Relaxed structures from a DFT study of COH adsorbed on Rh(111) precovered with 6.0 O per nm²

They can include metastable forms and reference structures, such as a clean host or a free molecule. Learned potentials proposed many of the starting structures, and made any amorphous part.

A slab (CHO7Rh64), relaxed in rev-vdW-DF2 with the first 32 atoms held:
73
Lattice="10.7803 0 0 -5.3901 9.336 0 0 0 22.5" pbc="T T F"
Rh 0 1.556 6
Rh 2.695 1.556 6
Rh 5.39 1.556 6
Rh 8.085 1.556 6
Rh -1.347 3.89 6
Rh 1.347 3.89 6
Rh 4.043 3.89 6
Rh 6.738 3.89 6
Rh -2.695 6.224 6
Rh 0 6.224 6
Rh 2.695 6.224 6
Rh 5.39 6.224 6
Rh -4.043 8.558 6
Rh -1.348 8.558 6
Rh 1.348 8.558 6
Rh 4.043 8.558 6
Rh 1.347 0.778 8.2
Rh 4.043 0.778 8.2
Rh 6.738 0.778 8.2
Rh 9.433 0.778 8.2
Rh 0 3.112 8.2
Rh 2.695 3.112 8.2
Rh 5.39 3.112 8.2
Rh 8.085 3.112 8.2
Rh -1.347 5.446 8.2
Rh 1.347 5.446 8.2
Rh 4.043 5.446 8.2
Rh 6.738 5.446 8.2
Rh -2.695 7.78 8.2
Rh 0 7.78 8.2
Rh 2.695 7.78 8.2
Rh 5.39 7.78 8.2
Rh 1.346 2.331 10.335
Rh 6.736 2.336 10.347
Rh -0.003 4.657 10.339
Rh -4.039 7.007 10.322
Rh 4.032 6.997 10.34
Rh 5.402 0.002 10.401
Rh -1.348 2.333 10.398
Rh 4.044 2.322 10.38
Rh -2.684 4.652 10.38
Rh 2.678 4.651 10.423
Rh 5.386 4.681 10.363
Rh -1.35 7.006 10.354
Rh 1.326 7.004 10.391
Rh -2.708 9.33 10.383
Rh 2.698 9.332 10.37
Rh 5.377 9.334 10.382
Rh 2.689 1.522 12.581
Rh -0.043 1.551 12.58
Rh 8.12 1.578 12.61
Rh -1.403 3.851 12.605
Rh 4.056 3.957 12.574
Rh 6.742 3.954 12.606
Rh -2.719 6.207 12.576
Rh -0.008 6.204 12.628
Rh 2.694 6.196 12.576
Rh 5.43 6.246 12.597
Rh -4.042 8.544 12.554
Rh -1.373 8.584 12.607
Rh 5.356 1.568 12.698
Rh 1.407 3.913 12.727
Rh 1.34 8.562 12.669
Rh 4.082 8.559 12.729
O 1.332 2.199 13.831
C -1.407 7.048 13.822
O 6.811 0.839 13.865
O 5.375 3.245 13.86
O -0.107 4.619 13.887
O 2.681 7.669 13.867
O 5.509 7.749 13.884
O -1.41 6.956 15.138
H -0.979 6.114 15.418

A slab (CHO7Rh64), relaxed in rev-vdW-DF2 with the first 32 atoms held:
73
Lattice="10.7803 0 0 -5.3901 9.336 0 0 0 22.5" pbc="T T F"
Rh 0 1.556 6
Rh 2.695 1.556 6
Rh 5.39 1.556 6
Rh 8.085 1.556 6
Rh -1.347 3.89 6
Rh 1.347 3.89 6
Rh 4.043 3.89 6
Rh 6.738 3.89 6
Rh -2.695 6.224 6
Rh 0 6.224 6
Rh 2.695 6.224 6
Rh 5.39 6.224 6
Rh -4.043 8.558 6
Rh -1.348 8.558 6
Rh 1.348 8.558 6
Rh 4.043 8.558 6
Rh 1.347 0.778 8.2
Rh 4.043 0.778 8.2
Rh 6.738 0.778 8.2
Rh 9.433 0.778 8.2
Rh 0 3.112 8.2
Rh 2.695 3.112 8.2
Rh 5.39 3.112 8.2
Rh 8.085 3.112 8.2
Rh -1.347 5.446 8.2
Rh 1.347 5.446 8.2
Rh 4.043 5.446 8.2
Rh 6.738 5.446 8.2
Rh -2.695 7.78 8.2
Rh 0 7.78 8.2
Rh 2.695 7.78 8.2
Rh 5.39 7.78 8.2
Rh 2.691 0 10.337
Rh -0.003 4.668 10.343
Rh 2.695 4.668 10.342
Rh 5.389 4.669 10.346
Rh 0.001 9.334 10.343
Rh 2.696 9.333 10.347
Rh 5.388 9.334 10.346
Rh 1.345 2.345 10.4
Rh 4.047 2.338 10.388
Rh 6.744 2.345 10.394
Rh 9.432 2.328 10.402
Rh -2.693 4.673 10.352
Rh -1.349 7.003 10.386
Rh 1.359 7.016 10.389
Rh 4.042 6.998 10.431
Rh 6.726 7.017 10.395
Rh -1.347 3.871 12.524
Rh 2.748 1.601 12.595
Rh 5.345 1.602 12.586
Rh 1.306 3.931 12.585
Rh 4.038 3.855 12.601
Rh 6.774 3.935 12.593
Rh -0.014 6.248 12.622
Rh -4.032 8.616 12.585
Rh -1.346 8.578 12.597
Rh 1.339 8.616 12.582
Rh 4.042 8.56 12.618
Rh 0.028 1.625 12.683
Rh 8.056 1.626 12.685
Rh -2.671 6.253 12.651
Rh 2.659 6.293 12.696
Rh 5.431 6.3 12.697
O 4.043 5.381 13.821
O 9.433 0.74 13.851
O 1.454 0.8 13.858
O 6.627 0.798 13.862
O 1.282 5.415 13.909
O 6.791 5.411 13.902
C -1.303 7.083 13.881
O -1.276 7.132 15.198
H -0.52 6.616 15.556

A slab (CHO7Rh64), relaxed in rev-vdW-DF2 with the first 32 atoms held:
73
Lattice="10.7803 0 0 -5.3901 9.336 0 0 0 22.5" pbc="T T F"
Rh 0 1.556 6
Rh 2.695 1.556 6
Rh 5.39 1.556 6
Rh 8.085 1.556 6
Rh -1.347 3.89 6
Rh 1.347 3.89 6
Rh 4.043 3.89 6
Rh 6.738 3.89 6
Rh -2.695 6.224 6
Rh 0 6.224 6
Rh 2.695 6.224 6
Rh 5.39 6.224 6
Rh -4.043 8.558 6
Rh -1.348 8.558 6
Rh 1.348 8.558 6
Rh 4.043 8.558 6
Rh 1.347 0.778 8.2
Rh 4.043 0.778 8.2
Rh 6.738 0.778 8.2
Rh 9.433 0.778 8.2
Rh 0 3.112 8.2
Rh 2.695 3.112 8.2
Rh 5.39 3.112 8.2
Rh 8.085 3.112 8.2
Rh -1.347 5.446 8.2
Rh 1.347 5.446 8.2
Rh 4.043 5.446 8.2
Rh 6.738 5.446 8.2
Rh -2.695 7.78 8.2
Rh 0 7.78 8.2
Rh 2.695 7.78 8.2
Rh 5.39 7.78 8.2
Rh 2.7 0.002 10.343
Rh 1.345 2.34 10.339
Rh 6.738 2.325 10.336
Rh -0.005 4.666 10.341
Rh 2.695 4.668 10.338
Rh 2.696 9.332 10.335
Rh 4.049 2.332 10.403
Rh 9.415 2.321 10.415
Rh 5.395 4.666 10.355
Rh 8.077 4.669 10.382
Rh -4.039 7.005 10.426
Rh -1.351 7.011 10.354
Rh 1.343 6.994 10.403
Rh 4.042 7.014 10.368
Rh -5.386 9.328 10.378
Rh 0.007 9.324 10.417
Rh 1.334 3.878 12.513
Rh 5.306 1.532 12.612
Rh 0.004 1.606 12.565
Rh 2.697 1.624 12.608
Rh -1.32 3.871 12.566
Rh 3.993 3.898 12.582
Rh 6.723 3.881 12.556
Rh 5.351 6.211 12.607
Rh -1.373 8.589 12.601
Rh 4.031 8.599 12.566
Rh 8.116 1.598 12.716
Rh -2.757 6.184 12.711
Rh -0.01 6.196 12.675
Rh 2.683 6.199 12.657
Rh -4.107 8.552 12.698
Rh 1.332 8.553 12.674
O 6.586 2.39 13.829
O 1.331 0.903 13.853
O -1.365 5.323 13.896
O 4.08 5.395 13.899
C 1.296 6.968 13.903
O -2.652 7.827 13.866
O 2.769 9.317 13.909
O 1.329 7.008 15.216
H 1.925 7.731 15.52

A slab (CHO7Rh64), relaxed in rev-vdW-DF2 with the first 32 atoms held:
73
Lattice="10.7803 0 0 -5.3901 9.336 0 0 0 22.5" pbc="T T F"
Rh 0 1.556 6
Rh 2.695 1.556 6
Rh 5.39 1.556 6
Rh 8.085 1.556 6
Rh -1.347 3.89 6
Rh 1.347 3.89 6
Rh 4.043 3.89 6
Rh 6.738 3.89 6
Rh -2.695 6.224 6
Rh 0 6.224 6
Rh 2.695 6.224 6
Rh 5.39 6.224 6
Rh -4.043 8.558 6
Rh -1.348 8.558 6
Rh 1.348 8.558 6
Rh 4.043 8.558 6
Rh 1.347 0.778 8.2
Rh 4.043 0.778 8.2
Rh 6.738 0.778 8.2
Rh 9.433 0.778 8.2
Rh 0 3.112 8.2
Rh 2.695 3.112 8.2
Rh 5.39 3.112 8.2
Rh 8.085 3.112 8.2
Rh -1.347 5.446 8.2
Rh 1.347 5.446 8.2
Rh 4.043 5.446 8.2
Rh 6.738 5.446 8.2
Rh -2.695 7.78 8.2
Rh 0 7.78 8.2
Rh 2.695 7.78 8.2
Rh 5.39 7.78 8.2
Rh -1.347 2.332 10.347
Rh 4.039 2.326 10.349
Rh 6.731 2.331 10.342
Rh 6.727 7.013 10.337
Rh -0.001 9.329 10.324
Rh 5.39 9.333 10.334
Rh 8.09 0.002 10.388
Rh 1.348 2.334 10.388
Rh -0.001 4.649 10.384
Rh -2.69 4.687 10.369
Rh 2.694 4.673 10.352
Rh 5.396 4.665 10.399
Rh -1.343 7.001 10.386
Rh 1.351 7.015 10.355
Rh 4.045 7 10.41
Rh -2.707 9.316 10.449
Rh -0.008 1.549 12.572
Rh 5.38 1.544 12.574
Rh 2.69 1.582 12.556
Rh 8.076 1.589 12.557
Rh -1.382 3.846 12.594
Rh 4.077 3.869 12.607
Rh 6.715 3.857 12.594
Rh -0.003 6.188 12.605
Rh 5.322 6.154 12.588
Rh -2.72 6.251 12.645
Rh 2.677 6.275 12.604
Rh 3.977 8.546 12.611
Rh 1.372 8.617 12.605
Rh 1.316 3.874 12.726
Rh -4.051 8.585 12.73
Rh -1.324 8.576 12.705
O 10.638 0.073 13.85
O 5.49 0.101 13.893
O 2.783 3.055 13.875
O 8.053 3.093 13.869
O 1.392 5.529 13.91
C -1.305 6.918 13.878
O 6.574 6.896 13.864
O -1.297 6.89 15.193
H -0.436 6.558 15.533

A slab (CHO7Rh64), relaxed in rev-vdW-DF2 with the first 32 atoms held:
73
Lattice="10.7803 0 0 -5.3901 9.336 0 0 0 22.5" pbc="T T F"
Rh 0 1.556 6
Rh 2.695 1.556 6
Rh 5.39 1.556 6
Rh 8.085 1.556 6
Rh -1.347 3.89 6
Rh 1.347 3.89 6
Rh 4.043 3.89 6
Rh 6.738 3.89 6
Rh -2.695 6.224 6
Rh 0 6.224 6
Rh 2.695 6.224 6
Rh 5.39 6.224 6
Rh -4.043 8.558 6
Rh -1.348 8.558 6
Rh 1.348 8.558 6
Rh 4.043 8.558 6
Rh 1.347 0.778 8.2
Rh 4.043 0.778 8.2
Rh 6.738 0.778 8.2
Rh 9.433 0.778 8.2
Rh 0 3.112 8.2
Rh 2.695 3.112 8.2
Rh 5.39 3.112 8.2
Rh 8.085 3.112 8.2
Rh -1.347 5.446 8.2
Rh 1.347 5.446 8.2
Rh 4.043 5.446 8.2
Rh 6.738 5.446 8.2
Rh -2.695 7.78 8.2
Rh 0 7.78 8.2
Rh 2.695 7.78 8.2
Rh 5.39 7.78 8.2
Rh 1.351 2.335 10.337
Rh 6.738 2.336 10.338
Rh -0.009 4.656 10.336
Rh 1.329 6.99 10.347
Rh 6.737 7.001 10.341
Rh 8.093 0.002 10.38
Rh 10.773 0 10.373
Rh -1.339 2.34 10.386
Rh 4.054 2.337 10.391
Rh 2.687 4.66 10.424
Rh 5.391 4.674 10.362
Rh 8.084 4.651 10.407
Rh -1.356 7.003 10.351
Rh 4.038 6.997 10.355
Rh -2.708 9.335 10.382
Rh 0.016 9.332 10.386
Rh -4.052 8.553 12.546
Rh 2.733 1.536 12.595
Rh 5.375 1.5 12.609
Rh -0.024 1.552 12.577
Rh 8.123 1.583 12.575
Rh -1.335 3.88 12.597
Rh 4.048 3.916 12.579
Rh -2.688 6.24 12.575
Rh -0.001 6.212 12.631
Rh 2.668 6.245 12.578
Rh 1.362 8.538 12.557
Rh -1.351 8.606 12.613
Rh 1.418 3.916 12.736
Rh 6.769 3.905 12.73
Rh 5.442 6.229 12.691
Rh 4.041 8.591 12.731
O 1.353 2.201 13.831
O 6.744 2.196 13.843
C -1.38 7.065 13.832
O -0.061 4.645 13.913
O 5.293 4.646 13.895
O 2.601 7.748 13.878
O 5.49 7.84 13.898
O -1.374 6.967 15.147
H -0.945 6.119 15.417
